Relaxed structures: Pnma NaMgF3(010) on P31c Si3N4(10-10)

3 cells of NaMgF3(010) on 2 of Si3N4(10-10), with [100] along [0001]; the film is strained by +3.1% and −2.0% in the plane and −0.2% along its normal. The learned potential PET-MAD placed the film on the substrate, for up to three pairs of terminations. DFT then relaxed up to 6 Å on each side of the interface, with the rest of the substrate held and the rest of the film rigid, and the same atoms of each slab alone.

The interface (90 F, 30 Mg, 96 N, 30 Na and 72 Si atoms), relaxed in r2SCAN+rVV10:
318
Lattice="5.6136 0 0 0 15.4883 0 0 0 51.84" pbc="T T F"
Si 5.57 0.753 6.644
Si 5.57 8.497 6.644
N 1.598 1.053 6.786
N 1.598 8.797 6.786
N 2.188 3.832 6.92
N 2.188 11.576 6.92
N 4.275 1.631 7.116
N 0.08 6.882 7.135
N 4.275 9.376 7.116
N 0.08 14.626 7.135
Si 2.639 2.337 7.268
Si 2.639 10.081 7.268
N 2.951 6.314 7.492
N 2.951 14.058 7.492
Si 1.681 7.311 7.746
Si 1.681 15.055 7.746
Si 2.659 4.718 8.235
Si 2.659 12.462 8.235
Si 4.455 6.425 8.255
Si 4.455 14.169 8.255
Si 4.406 1.581 8.934
N 4.346 4.861 8.931
Si 4.406 9.325 8.934
N 4.346 12.605 8.931
N 2.893 2.305 9.085
N 2.893 10.049 9.085
N 0.167 2.429 9.422
N 1.585 7.73 9.415
N 4.462 7.704 9.429
N 0.167 10.174 9.422
N 4.462 15.448 9.429
N 1.585 15.474 9.415
N 1.467 4.974 9.549
N 1.467 12.718 9.549
Si 1.6 1.611 9.947
Si 5.582 4.106 9.86
Si 1.6 9.356 9.947
Si 5.582 11.85 9.86
Si 1.617 6.413 10.499
Si 1.617 14.157 10.499
Si 4.442 7.4 11.101
Si 4.442 15.145 11.101
N 0.223 6.506 11.52
N 3.018 6.502 11.497
N 0.223 14.25 11.52
N 3.018 14.246 11.497
N 5.298 3.872 11.592
N 5.298 11.616 11.592
N 1.53 1.687 11.668
N 1.53 9.431 11.668
N 4.337 1.158 11.973
N 4.337 8.902 11.973
Si 5.612 2.301 12.243
Si 5.612 10.045 12.243
Si 5.612 5.221 12.627
Si 5.612 12.966 12.627
Si 2.806 1.349 12.793
Si 2.806 9.093 12.793
Si 2.806 6.173 13.177
Si 2.806 13.917 13.177
N 1.53 5.03 13.447
N 1.53 12.774 13.447
N 2.491 0 13.828
N 4.337 5.559 13.753
N 2.491 7.744 13.828
N 4.337 13.303 13.753
N 0.218 2.664 13.93
N 0.218 10.409 13.93
N 3.025 2.628 13.951
N 3.025 10.372 13.951
Si 1.64 3.558 14.364
Si 1.64 11.303 14.364
Si 4.447 2.557 14.942
Si 4.447 10.301 14.942
Si 2.806 0.222 15.514
Si 4.447 5.501 15.485
Si 2.806 7.966 15.514
Si 4.447 13.245 15.485
N 4.337 1.028 15.758
N 4.337 8.772 15.758
N 3.025 6.324 16.043
N 3.025 14.068 16.043
N 1.644 3.872 16.064
N 4.45 3.872 16.064
N 0.218 6.324 16.084
N 1.644 11.616 16.064
N 4.45 11.616 16.064
N 0.218 14.068 16.084
N 1.53 1.028 16.369
N 1.53 8.772 16.369
Si 5.612 0.222 16.613
Si 1.64 5.501 16.642
Si 5.612 7.966 16.613
Si 1.64 13.245 16.642
Si 1.64 2.557 17.185
Si 1.64 10.301 17.185
Si 4.447 3.558 17.763
Si 4.447 11.303 17.763
N 0.218 2.628 18.176
N 3.025 2.664 18.197
N 0.218 10.372 18.176
N 3.025 10.409 18.197
N 5.298 0 18.299
N 5.298 7.744 18.299
N 1.53 5.559 18.375
N 1.53 13.303 18.375
N 4.337 5.03 18.68
N 4.337 12.774 18.68
Si 5.612 6.173 18.95
Si 5.612 13.917 18.95
Si 5.612 1.349 19.334
Si 5.612 9.093 19.334
Si 2.806 5.221 19.5
Si 2.806 12.966 19.5
Si 2.806 2.301 19.884
Si 2.806 10.045 19.884
N 1.53 1.158 20.154
N 1.53 8.902 20.154
N 4.351 1.7 20.458
N 4.338 9.444 20.453
N 2.518 3.886 20.558
N 0.213 6.52 20.637
N 3.029 6.513 20.63
N 2.501 11.62 20.562
N 0.217 14.25 20.634
N 3.036 14.232 20.644
Si 1.639 7.429 21.029
Si 1.641 15.139 21.064
Si 4.43 6.464 21.645
Si 4.446 14.134 21.66
Si 4.416 1.589 22.184
Si 4.454 9.435 22.184
Si 2.795 4.102 22.267
Si 2.796 11.863 22.274
N 4.268 5.019 22.614
N 4.331 12.651 22.555
N 2.994 2.435 22.698
N 1.654 7.779 22.696
N 4.452 7.807 22.735
N 1.638 15.428 22.745
N 4.39 15.448 22.742
N 3.023 10.21 22.781
N 0.216 10.258 22.785
N 0.109 2.321 23.005
Si 1.638 1.571 23.237
N 1.547 4.884 23.176
N 1.561 12.628 23.226
Si 1.604 9.399 23.268
Si 5.59 11.877 23.533
Si 1.667 6.473 23.807
Si 5.49 4.726 23.863
Si 1.544 14.193 24.001
Si 4.501 7.356 24.392
Si 4.468 15.096 24.444
N 0.177 6.337 24.637
Si 5.472 2.298 24.783
N 2.924 6.794 24.934
N 0.139 14.187 24.898
N 1.498 1.685 24.991
N 1.475 9.277 25.064
N 5.201 11.461 25.127
N 2.856 14.654 25.11
N 5.17 3.836 25.247
N 4.328 1.157 25.278
N 4.375 8.697 25.554
Si 5.567 9.97 25.637
Si 2.729 0.819 25.723
Si 2.7 8.305 25.703
Na 1.529 4.708 26.347
Na 4.117 12.992 26.385
Na 1.196 13.94 27.081
F 2.596 1 27.337
F 2.303 8.015 27.259
F 0.158 9.992 27.327
Na 5.197 7.518 27.718
F 2.555 12.235 27.702
F 5.501 0.05 27.77
Na 4.998 2.158 27.756
F 0.252 5.55 27.848
Na 2.332 10.165 28.13
F 3.761 3.657 29.025
F 0.92 3.199 29.083
F 3.792 8.827 29.149
F 0.908 8.42 29.35
F 0.789 13.514 29.363
F 3.633 14.174 29.409
Mg 5.411 4.773 29.527
Mg 2.523 12.661 29.61
Mg 5.329 15.134 29.612
Mg 2.517 2.26 29.676
Mg 5.334 9.93 29.72
Mg 2.529 7.386 29.765
F 4.137 6.32 29.911
F 4.068 11.377 29.927
F 4.156 1.248 29.979
F 1.34 10.976 29.962
F 1.334 0.756 30.099
F 1.387 5.884 30.198
Na 0.011 12.54 31.446
Na 0.039 2.103 31.538
F 2.34 2.804 31.542
F 5.141 4.328 31.49
Na 0.046 7.239 31.55
F 2.358 12.987 31.544
Na 2.851 15.22 31.468
Na 2.9 4.92 31.582
F 2.4 7.995 31.575
F 5.118 9.443 31.564
Na 2.856 10.19 31.621
F 5.153 14.699 31.559
F 1.377 0.687 33.059
F 4.186 1.239 33.066
F 1.377 5.85 33.059
F 4.186 6.402 33.066
F 1.377 11.012 33.059
F 4.186 11.565 33.066
Mg 2.518 2.253 33.446
Mg 5.326 4.834 33.446
Mg 2.518 7.416 33.446
Mg 5.326 9.997 33.446
Mg 2.518 12.579 33.446
Mg 5.326 15.16 33.446
F 0.852 3.268 33.827
F 3.66 3.82 33.832
F 0.852 8.43 33.827
F 3.66 8.983 33.832
F 0.852 13.593 33.827
F 3.66 14.146 33.832
F 5.514 0.173 35.331
F 2.695 1.746 35.331
Na 4.989 2.346 35.33
Na 2.172 4.734 35.331
F 5.514 5.335 35.331
F 2.695 6.909 35.331
Na 4.989 7.509 35.33
Na 2.172 9.897 35.331
F 5.514 10.498 35.331
F 2.695 12.072 35.331
Na 4.989 12.672 35.33
Na 2.172 15.06 35.331
F 0.852 3.267 36.835
F 3.661 3.821 36.83
F 0.852 8.43 36.835
F 3.661 8.984 36.83
F 0.852 13.593 36.835
F 3.661 14.146 36.83
Mg 2.52 2.255 37.216
Mg 5.327 4.835 37.216
Mg 2.52 7.418 37.216
Mg 5.327 9.998 37.216
Mg 2.52 12.58 37.216
Mg 5.327 15.161 37.216
F 1.378 0.688 37.602
F 4.187 1.24 37.596
F 1.378 5.85 37.602
F 4.187 6.403 37.596
F 1.378 11.013 37.602
F 4.187 11.566 37.596
Na 0.052 2.159 39.1
F 2.342 2.763 39.1
F 5.139 4.333 39.101
Na 2.867 4.936 39.1
Na 0.052 7.322 39.1
F 2.342 7.926 39.1
F 5.139 9.496 39.101
Na 2.867 10.099 39.1
Na 0.052 12.485 39.1
F 2.342 13.089 39.1
F 5.139 14.659 39.101
Na 2.867 15.261 39.1
F 1.367 0.698 40.596
F 4.175 1.233 40.596
F 1.367 5.861 40.596
F 4.175 6.396 40.596
F 1.367 11.024 40.596
F 4.175 11.559 40.596
Mg 2.521 2.254 40.991
Mg 5.328 4.84 40.991
Mg 2.521 7.417 40.991
Mg 5.328 10.003 40.991
Mg 2.521 12.58 40.991
Mg 5.328 15.166 40.991
F 0.865 3.283 41.406
F 3.672 3.811 41.408
F 0.865 8.446 41.406
F 3.672 8.974 41.408
F 0.865 13.608 41.406
F 3.672 14.137 41.408
F 5.493 0.199 42.88
F 2.683 1.734 42.882
F 5.493 5.362 42.88
F 2.683 6.897 42.882
F 5.493 10.524 42.88
F 2.683 12.059 42.882
Na 5.007 2.393 42.956
Na 2.2 4.705 42.955
Na 5.007 7.555 42.956
Na 2.2 9.867 42.955
Na 5.007 12.718 42.956
Na 2.2 15.03 42.955
F 0.943 3.387 44.507
F 3.749 3.709 44.51
F 0.943 8.55 44.507
F 3.749 8.872 44.51
F 0.943 13.712 44.507
F 3.749 14.035 44.51
Mg 2.495 2.173 44.757
Mg 5.301 4.924 44.756
Mg 2.495 7.336 44.757
Mg 5.301 10.086 44.756
Mg 2.495 12.499 44.757
Mg 5.301 15.249 44.756
F 1.264 0.779 45.224
F 4.072 1.157 45.226
F 1.264 5.942 45.224
F 4.072 6.319 45.226
F 1.264 11.105 45.224
F 4.072 11.482 45.226

The strained slab of Pnma NaMgF3(010) alone (90 F, 30 Mg and 30 Na atoms), relaxed in r2SCAN+rVV10:
150
Lattice="5.6136 0 0 0 15.4883 0 0 0 30.72" pbc="T T F"
F 5.484 0.101 6.626
F 2.676 1.841 6.626
F 5.484 5.261 6.628
F 2.676 7.001 6.627
F 5.484 10.418 6.627
F 2.677 12.157 6.626
Na 4.884 2.221 6.789
Na 2.08 4.878 6.788
Na 4.885 7.382 6.791
Na 2.079 10.036 6.787
Na 4.886 12.539 6.79
Na 2.078 15.208 6.789
F 0.776 3.241 8.157
F 3.583 3.858 8.156
F 0.777 8.402 8.158
F 3.583 9.02 8.155
F 0.778 13.567 8.152
F 3.584 14.181 8.151
Mg 2.465 2.267 8.511
Mg 5.272 4.832 8.512
Mg 2.466 7.428 8.512
Mg 5.272 9.994 8.511
Mg 2.465 12.591 8.509
Mg 5.272 15.157 8.509
F 1.348 0.671 8.908
F 4.154 1.263 8.908
F 1.349 5.834 8.909
F 4.155 6.427 8.91
F 1.347 10.997 8.909
F 4.156 11.589 8.909
Na 0.018 2.157 10.428
F 2.292 2.756 10.418
F 5.096 4.34 10.418
Na 2.825 4.939 10.43
Na 0.02 7.322 10.432
F 2.292 7.92 10.418
F 5.095 9.503 10.418
Na 2.826 10.102 10.429
Na 0.02 12.484 10.431
F 2.292 13.082 10.416
F 5.096 14.666 10.416
Na 2.825 15.265 10.429
F 1.332 0.691 11.929
F 4.141 1.244 11.936
F 1.332 5.854 11.929
F 4.141 6.406 11.936
F 1.332 11.017 11.929
F 4.141 11.569 11.936
Mg 2.474 2.258 12.316
Mg 5.281 4.838 12.315
Mg 2.474 7.42 12.316
Mg 5.281 10.001 12.315
Mg 2.474 12.583 12.316
Mg 5.281 15.164 12.315
F 0.807 3.272 12.696
F 3.615 3.824 12.702
F 0.807 8.435 12.696
F 3.615 8.987 12.702
F 0.807 13.597 12.696
F 3.615 14.15 12.702
F 5.469 0.177 14.2
F 2.65 1.75 14.2
Na 4.944 2.351 14.2
Na 2.127 4.738 14.201
F 5.469 5.34 14.2
F 2.65 6.913 14.2
Na 4.944 7.513 14.2
Na 2.127 9.901 14.201
F 5.469 10.502 14.2
F 2.65 12.076 14.2
Na 4.944 12.676 14.2
Na 2.127 15.064 14.201
F 0.807 3.271 15.705
F 3.617 3.825 15.7
F 0.807 8.434 15.705
F 3.617 8.988 15.7
F 0.807 13.597 15.705
F 3.617 14.151 15.7
Mg 2.476 2.259 16.085
Mg 5.282 4.839 16.086
Mg 2.476 7.422 16.085
Mg 5.282 10.002 16.086
Mg 2.476 12.585 16.085
Mg 5.282 15.165 16.086
F 1.333 0.692 16.472
F 4.142 1.244 16.465
F 1.333 5.855 16.472
F 4.142 6.407 16.465
F 1.333 11.017 16.472
F 4.142 11.57 16.465
Na 0.008 2.163 17.97
F 2.297 2.767 17.97
F 5.094 4.337 17.97
Na 2.822 4.94 17.969
Na 0.008 7.326 17.97
F 2.297 7.93 17.97
F 5.094 9.5 17.97
Na 2.822 10.103 17.969
Na 0.008 12.489 17.97
F 2.297 13.093 17.97
F 5.094 14.663 17.97
Na 2.822 15.266 17.969
F 1.322 0.702 19.465
F 4.13 1.237 19.466
F 1.322 5.865 19.465
F 4.13 6.4 19.466
F 1.322 11.028 19.465
F 4.13 11.563 19.466
Mg 2.476 2.258 19.86
Mg 5.283 4.845 19.861
Mg 2.476 7.421 19.86
Mg 5.283 10.008 19.861
Mg 2.476 12.584 19.86
Mg 5.283 15.17 19.861
F 0.82 3.287 20.276
F 3.627 3.815 20.278
F 0.82 8.45 20.276
F 3.627 8.978 20.278
F 0.82 13.613 20.276
F 3.627 14.141 20.278
F 5.448 0.203 21.75
F 2.639 1.738 21.752
Na 4.962 2.397 21.825
Na 2.155 4.709 21.825
F 5.448 5.366 21.75
F 2.639 6.901 21.752
Na 4.962 7.56 21.825
Na 2.155 9.871 21.825
F 5.448 10.529 21.75
F 2.639 12.063 21.752
Na 4.962 12.722 21.825
Na 2.155 15.034 21.825
F 0.899 3.391 23.376
F 3.704 3.714 23.379
F 0.899 8.554 23.376
F 3.704 8.876 23.379
F 0.899 13.717 23.376
F 3.704 14.039 23.379
Mg 2.45 2.177 23.626
Mg 5.256 4.928 23.626
Mg 2.45 7.34 23.626
Mg 5.256 10.091 23.626
Mg 2.45 12.503 23.626
Mg 5.256 15.253 23.626
F 1.22 0.783 24.093
F 4.027 1.161 24.095
F 1.22 5.946 24.093
F 4.027 6.324 24.095
F 1.22 11.109 24.093
F 4.027 11.486 24.095

The interface (90 F, 30 Mg, 96 N, 30 Na and 72 Si atoms), relaxed in r2SCAN+rVV10:
318
Lattice="5.6136 0 0 0 15.4883 0 0 0 51.2" pbc="T T F"
Si 5.57 0.753 6.542
Si 5.57 8.497 6.542
N 1.598 1.053 6.684
N 1.598 8.797 6.684
N 2.188 3.832 6.818
N 2.188 11.576 6.818
N 4.275 1.631 7.014
N 0.08 6.882 7.033
N 4.275 9.376 7.014
N 0.08 14.626 7.033
Si 2.639 2.337 7.166
Si 2.639 10.081 7.166
N 2.951 6.314 7.39
N 2.951 14.058 7.39
Si 1.681 7.311 7.644
Si 1.681 15.055 7.644
Si 2.659 4.718 8.133
Si 2.659 12.462 8.133
Si 4.455 6.425 8.153
Si 4.455 14.169 8.153
Si 4.406 1.581 8.832
N 4.346 4.861 8.829
Si 4.406 9.325 8.832
N 4.346 12.605 8.829
N 2.893 2.305 8.983
N 2.893 10.049 8.983
N 0.167 2.429 9.321
N 1.585 7.73 9.313
N 4.462 7.704 9.327
N 0.167 10.174 9.321
N 4.462 15.448 9.327
N 1.585 15.474 9.313
N 1.467 4.974 9.447
N 1.467 12.718 9.447
Si 1.6 1.611 9.845
Si 5.582 4.106 9.758
Si 1.6 9.356 9.845
Si 5.582 11.85 9.758
Si 1.617 6.413 10.397
Si 1.617 14.157 10.397
Si 4.442 7.4 11
Si 4.442 15.145 11
N 0.223 6.506 11.419
N 3.018 6.502 11.396
N 0.223 14.25 11.419
N 3.018 14.246 11.396
N 5.298 3.872 11.491
N 5.298 11.616 11.491
N 1.53 1.687 11.566
N 1.53 9.431 11.566
N 4.337 1.158 11.871
N 4.337 8.902 11.871
Si 5.612 2.301 12.142
Si 5.612 10.045 12.142
Si 5.612 5.221 12.526
Si 5.612 12.966 12.526
Si 2.806 1.349 12.691
Si 2.806 9.093 12.691
Si 2.806 6.173 13.075
Si 2.806 13.917 13.075
N 1.53 5.03 13.346
N 1.53 12.774 13.346
N 2.491 0 13.726
N 4.337 5.559 13.651
N 2.491 7.744 13.726
N 4.337 13.303 13.651
N 3.025 2.628 13.849
N 0.218 2.664 13.828
N 0.218 10.409 13.828
N 3.025 10.372 13.849
Si 1.64 3.558 14.262
Si 1.64 11.303 14.262
Si 4.447 2.557 14.84
Si 4.447 10.301 14.84
Si 2.806 0.222 15.412
Si 4.447 5.501 15.384
Si 2.806 7.966 15.412
Si 4.447 13.245 15.384
N 4.337 1.028 15.657
N 4.337 8.772 15.657
N 3.025 6.324 15.941
N 3.025 14.068 15.941
N 1.644 3.872 15.962
N 4.45 3.872 15.962
N 0.218 6.324 15.983
N 1.644 11.616 15.962
N 4.45 11.616 15.962
N 0.218 14.068 15.983
N 1.53 1.028 16.267
N 1.53 8.772 16.267
Si 5.612 0.222 16.511
Si 1.64 5.501 16.54
Si 5.612 7.966 16.511
Si 1.64 13.245 16.54
Si 1.64 2.557 17.083
Si 1.64 10.301 17.083
Si 4.447 3.558 17.661
Si 4.447 11.303 17.661
N 0.218 2.628 18.075
N 3.025 2.664 18.096
N 0.218 10.372 18.075
N 3.025 10.409 18.096
N 5.298 0 18.197
N 5.298 7.744 18.197
N 1.53 5.559 18.273
N 1.53 13.303 18.273
N 4.337 5.03 18.578
N 4.337 12.774 18.578
Si 5.612 6.173 18.848
Si 5.612 13.917 18.848
Si 5.612 1.349 19.232
Si 5.612 9.093 19.232
Si 2.806 5.221 19.398
Si 2.806 12.966 19.398
Si 2.806 2.301 19.782
Si 2.806 10.045 19.782
N 1.53 1.158 20.052
N 1.53 8.902 20.052
N 4.364 1.738 20.364
N 4.346 9.452 20.363
N 2.495 11.617 20.442
N 2.519 3.889 20.48
N 0.202 6.512 20.541
N 3.029 6.507 20.546
N 0.235 14.241 20.52
N 3.038 14.243 20.513
Si 1.63 7.416 20.937
Si 1.648 15.149 20.949
Si 4.449 14.143 21.507
Si 4.428 6.448 21.572
Si 4.435 1.637 22.095
Si 4.441 9.425 22.096
Si 2.805 11.849 22.136
Si 2.771 4.11 22.21
N 4.321 12.665 22.419
N 2.991 2.439 22.64
N 4.256 5.023 22.575
N 1.62 7.761 22.605
N 3 10.201 22.65
N 1.656 15.43 22.625
N 4.42 15.476 22.551
N 4.458 7.801 22.658
N 0.149 10.266 22.805
N 0.126 2.321 22.99
N 1.568 12.605 23.048
N 1.519 4.885 23.141
Si 1.586 9.391 23.137
Si 1.651 1.551 23.193
Si 5.583 11.988 23.452
Si 1.649 6.477 23.773
Si 1.606 14.144 23.824
Si 5.468 4.711 23.863
Si 4.489 15.057 24.202
Si 4.494 7.368 24.33
N 0.159 6.335 24.64
N 0.14 14.099 24.626
Si 5.466 2.244 24.77
N 2.902 6.922 24.848
N 1.479 9.327 24.909
N 2.948 14.511 24.853
N 1.49 1.532 24.975
N 4.34 1.042 25.139
N 5.243 11.609 25.101
N 5.034 3.775 25.207
N 4.403 8.777 25.441
Si 5.592 10.039 25.378
Si 2.776 0.598 25.573
Si 2.714 8.442 25.603
Mg 4.889 13.342 26.406
F 0.35 10.051 27.107
F 2.665 0.329 27.169
F 2.41 8.025 27.206
F 3.113 10.305 27.16
Mg 4.073 3.834 27.25
F 2.964 5.418 27.29
F 0.133 15.025 27.32
F 3.169 12.889 27.428
Mg 1.255 6.178 27.527
F 2.273 2.75 27.627
Mg 1.791 11.592 27.592
Mg 0.962 1.234 27.7
Mg 4.379 9.02 27.742
F 5.01 2.221 27.821
F 0.028 4.851 27.904
F 0.208 12.531 27.935
F 5.478 7.523 28.01
Na 3.77 1.272 29.431
Na 4.141 6.133 29.429
Na 4.047 12.129 29.391
Na 0.89 14.16 29.439
F 1.469 0.846 29.523
Na 1.389 3.823 29.457
F 3.849 3.994 29.478
F 1.726 6.242 29.453
F 4.428 9.588 29.524
F 1.792 11.032 29.458
F 4.319 14.603 29.612
Na 1.074 8.902 29.731
F 5.351 7.457 30.99
F 2.523 13.152 30.98
F 5.236 2.174 31.06
F 2.549 8.053 31.102
F 5.386 12.577 31.056
F 2.389 2.821 31.201
Mg 4.135 3.74 31.386
Mg 1.435 6.439 31.403
Mg 4.213 9.025 31.442
Mg 1.451 11.596 31.407
Mg 4.183 14.182 31.449
Mg 1.327 1.232 31.453
F 0.214 4.87 31.574
F 2.998 0.223 31.845
F 3.061 5.396 31.789
F 0.311 9.993 31.752
F 3.083 10.573 31.86
F 0.239 15.148 31.866
Na 4.537 1.143 33.322
F 1.212 1.747 33.323
F 4.01 3.317 33.323
Na 1.737 3.92 33.322
Na 4.537 6.306 33.322
F 1.212 6.91 33.323
F 4.01 8.48 33.323
Na 1.737 9.083 33.322
Na 4.537 11.469 33.322
F 1.212 12.073 33.323
F 4.01 13.643 33.323
Na 1.737 14.246 33.322
F 3.056 0.223 34.828
F 0.248 4.834 34.821
F 3.056 5.386 34.828
F 0.248 9.996 34.821
F 3.056 10.549 34.828
F 0.248 15.159 34.821
Mg 1.389 1.238 35.207
Mg 4.196 3.818 35.207
Mg 1.389 6.4 35.207
Mg 4.196 8.981 35.207
Mg 1.389 11.563 35.207
Mg 4.196 14.144 35.207
F 5.336 2.252 35.588
F 2.531 2.804 35.593
F 5.336 7.414 35.588
F 2.531 7.967 35.593
F 5.336 12.577 35.588
F 2.531 13.13 35.593
F 1.566 0.73 37.092
Na 3.859 1.331 37.091
Na 1.043 3.718 37.093
F 4.384 4.32 37.092
F 1.566 5.893 37.092
Na 3.859 6.493 37.091
Na 1.043 8.881 37.093
F 4.384 9.482 37.092
F 1.566 11.056 37.092
Na 3.859 11.656 37.091
Na 1.043 14.044 37.093
F 4.384 14.645 37.092
F 5.336 2.251 38.596
F 2.532 2.805 38.591
F 5.336 7.414 38.596
F 2.532 7.968 38.591
F 5.336 12.577 38.596
F 2.532 13.13 38.591
Mg 1.391 1.239 38.977
Mg 4.198 3.819 38.977
Mg 1.391 6.402 38.977
Mg 4.198 8.982 38.977
Mg 1.391 11.564 38.977
Mg 4.198 14.145 38.977
F 3.057 0.224 39.357
F 0.248 4.834 39.363
F 3.057 5.387 39.357
F 0.248 9.997 39.363
F 3.057 10.55 39.357
F 0.248 15.16 39.363
Na 4.552 1.136 40.852
F 1.21 1.742 40.874
F 4.016 3.32 40.876
Na 1.747 3.925 40.857
Na 4.552 6.299 40.852
F 1.21 6.904 40.874
F 4.016 8.483 40.876
Na 1.747 9.088 40.857
Na 4.552 11.462 40.852
F 1.21 12.067 40.874
F 4.016 13.646 40.876
Na 1.747 14.251 40.857
F 3.072 0.245 42.384
F 0.265 4.818 42.385
F 3.072 5.408 42.384
F 0.265 9.98 42.385
F 3.072 10.57 42.384
F 0.265 15.143 42.385
Mg 1.384 1.251 42.775
Mg 4.191 3.812 42.776
Mg 1.384 6.413 42.775
Mg 4.191 8.975 42.776
Mg 1.384 11.576 42.775
Mg 4.191 14.138 42.776
F 5.317 2.229 43.14
F 2.51 2.833 43.141
F 5.317 7.391 43.14
F 2.51 7.996 43.141
F 5.317 12.554 43.14
F 2.51 13.159 43.141
Na 3.802 1.206 44.489
Na 0.994 3.858 44.49
Na 3.802 6.369 44.489
Na 0.994 9.021 44.49
Na 3.802 11.532 44.489
Na 0.994 14.183 44.49
F 1.589 0.826 44.665
F 4.393 4.238 44.665
F 1.589 5.988 44.665
F 4.393 9.401 44.665
F 1.589 11.151 44.665
F 4.393 14.564 44.665

The strained slab of Pnma NaMgF3(010) alone (90 F, 30 Mg and 30 Na atoms), relaxed in r2SCAN+rVV10:
150
Lattice="5.6136 0 0 0 15.4883 0 0 0 30.72" pbc="T T F"
F 2.965 0.157 6.641
F 0.159 4.928 6.643
F 2.967 5.32 6.638
F 0.158 10.093 6.638
F 2.965 10.483 6.641
F 0.158 15.254 6.636
Mg 1.379 1.167 7.099
Mg 4.187 3.918 7.099
Mg 1.382 6.33 7.099
Mg 4.189 9.082 7.098
Mg 1.381 11.493 7.099
Mg 4.188 14.245 7.099
F 5.441 2.379 7.365
F 2.634 2.705 7.364
F 5.445 7.544 7.363
F 2.638 7.867 7.364
F 5.444 12.707 7.365
F 2.637 13.031 7.365
Na 3.9 1.389 8.89
Na 1.093 3.696 8.888
Na 3.905 6.553 8.887
Na 1.097 8.858 8.89
Na 3.903 11.715 8.888
Na 1.096 14.021 8.891
F 1.571 0.727 8.977
F 4.379 4.358 8.978
F 1.574 5.89 8.977
F 4.381 9.52 8.977
F 1.573 11.053 8.978
F 4.381 14.684 8.978
F 5.365 2.276 10.447
F 2.559 2.808 10.444
F 5.367 7.439 10.447
F 2.561 7.97 10.445
F 5.367 12.602 10.447
F 2.561 13.133 10.445
Mg 1.411 1.248 10.866
Mg 4.218 3.836 10.867
Mg 1.412 6.411 10.867
Mg 4.219 8.999 10.866
Mg 1.412 11.573 10.867
Mg 4.219 14.162 10.866
F 3.064 0.228 11.267
F 0.257 4.856 11.268
F 3.064 5.39 11.268
F 0.258 10.019 11.269
F 3.065 10.553 11.267
F 0.258 15.182 11.269
Na 4.554 1.153 12.759
F 1.23 1.758 12.759
F 4.027 3.327 12.76
Na 1.755 3.93 12.759
Na 4.554 6.316 12.759
F 1.23 6.92 12.759
F 4.027 8.49 12.76
Na 1.755 9.093 12.759
Na 4.554 11.479 12.759
F 1.23 12.083 12.759
F 4.027 13.653 12.76
Na 1.755 14.256 12.759
F 3.074 0.234 14.264
F 0.265 4.844 14.258
F 3.074 5.396 14.264
F 0.265 10.007 14.258
F 3.074 10.559 14.264
F 0.265 15.17 14.258
Mg 1.407 1.248 14.644
Mg 4.214 3.829 14.644
Mg 1.407 6.411 14.644
Mg 4.214 8.991 14.644
Mg 1.407 11.574 14.644
Mg 4.214 14.154 14.644
F 5.354 2.262 15.025
F 2.548 2.815 15.03
F 5.354 7.425 15.025
F 2.548 7.977 15.03
F 5.354 12.588 15.025
F 2.548 13.14 15.03
F 1.583 0.741 16.529
Na 3.877 1.341 16.528
Na 1.06 3.728 16.53
F 4.402 4.33 16.529
F 1.583 5.903 16.529
Na 3.877 6.504 16.528
Na 1.06 8.891 16.53
F 4.402 9.493 16.529
F 1.583 11.066 16.529
Na 3.877 11.666 16.528
Na 1.06 14.054 16.53
F 4.402 14.655 16.529
F 5.354 2.261 18.033
F 2.55 2.815 18.028
F 5.354 7.424 18.033
F 2.55 7.978 18.028
F 5.354 12.587 18.033
F 2.55 13.141 18.028
Mg 1.409 1.249 18.414
Mg 4.215 3.83 18.414
Mg 1.409 6.412 18.414
Mg 4.215 8.992 18.414
Mg 1.409 11.575 18.414
Mg 4.215 14.155 18.414
F 3.075 0.235 18.794
F 0.266 4.845 18.8
F 3.075 5.397 18.794
F 0.266 10.008 18.8
F 3.075 10.56 18.794
F 0.266 15.17 18.8
Na 4.569 1.146 20.288
F 1.228 1.752 20.311
F 4.034 3.331 20.312
Na 1.764 3.936 20.293
Na 4.569 6.309 20.288
F 1.228 6.915 20.311
F 4.034 8.493 20.312
Na 1.764 9.099 20.293
Na 4.569 11.472 20.288
F 1.228 12.078 20.311
F 4.034 13.656 20.312
Na 1.764 14.261 20.293
F 3.09 0.255 21.821
F 0.283 4.828 21.822
F 3.09 5.418 21.821
F 0.283 9.991 21.822
F 3.09 10.581 21.821
F 0.283 15.154 21.822
Mg 1.401 1.261 22.212
Mg 4.209 3.823 22.213
Mg 1.401 6.424 22.212
Mg 4.209 8.985 22.213
Mg 1.401 11.586 22.212
Mg 4.209 14.148 22.213
F 5.335 2.239 22.577
F 2.528 2.843 22.578
F 5.335 7.402 22.577
F 2.528 8.006 22.578
F 5.335 12.565 22.577
F 2.528 13.169 22.578
Na 3.82 1.217 23.926
Na 1.011 3.868 23.927
Na 3.82 6.38 23.926
Na 1.011 9.031 23.927
Na 3.82 11.542 23.926
Na 1.011 14.194 23.927
F 1.607 0.836 24.102
F 4.411 4.248 24.102
F 1.607 5.999 24.102
F 4.411 9.411 24.102
F 1.607 11.161 24.102
F 4.411 14.574 24.102
